Relaxed surfaces of CaK2C2O6 (R-3m)

Miller indices refer to the conventional cell with roughly a = 5.3 Å, c = 17.9 Å. A slab's termination, or an adsorbate's site, needn't be the most stable one. Unless it was free, the lattice is the bulk crystal's, which may come from another functional.

A (0001) slab (4 C, 2 Ca, 4 K and 12 O atoms), relaxed in r2SCAN+rVV10:
22
Lattice="5.3477 0 0 -2.6739 4.6312 0 0 0 25.955" pbc="T T F"
K 0 0 8.035
O 2.674 0.259 8.617
C 2.674 1.544 8.63
O 1.561 2.186 8.617
O 3.786 2.186 8.617
Ca 0 3.087 10.005
C 0 0 11.441
O 0 1.287 11.447
O -1.559 3.988 11.447
O 1.559 3.988 11.447
K 2.674 1.544 12.244
K 0 3.087 13.711
C 0 0 14.513
O 1.115 0.644 14.508
O 4.233 0.644 14.508
O 2.674 3.344 14.508
Ca 2.674 1.544 15.95
O -1.112 2.445 17.338
O 1.112 2.445 17.338
C 0 3.087 17.325
O 0 4.372 17.338
K 0 0 17.92

A (0001) slab (6 C, 3 Ca, 6 K and 18 O atoms), relaxed in r2SCAN+rVV10 with the first 13 atoms held:
33
Lattice="5.3477 0 0 -2.6739 4.6312 0 0 0 31.9123" pbc="T T F"
K 2.674 1.544 12.218
K 0 3.087 13.737
C 0 0 14.542
O 1.108 0.64 14.534
O 4.239 0.64 14.534
O 2.674 3.351 14.534
Ca 2.674 1.544 15.956
O -1.108 2.448 17.379
O 1.108 2.448 17.379
C 0 3.087 17.371
O 0 4.367 17.379
K 0 0 18.175
K 2.674 1.544 19.695
K 0 0 8.036
O 2.674 0.259 8.617
C 2.674 1.544 8.629
O 1.561 2.186 8.617
O 3.786 2.186 8.617
Ca 0 3.087 10.006
C 0 0 11.443
O 0 1.287 11.447
O -1.559 3.988 11.447
O 1.559 3.988 11.447
O 0 1.8 20.466
C 0 3.087 20.47
O -1.115 3.731 20.466
O 1.115 3.731 20.466
Ca 0 0 21.907
O 1.561 0.901 23.296
O 3.786 0.901 23.296
C 2.674 1.544 23.284
O 2.674 2.828 23.296
K 0 3.087 23.876
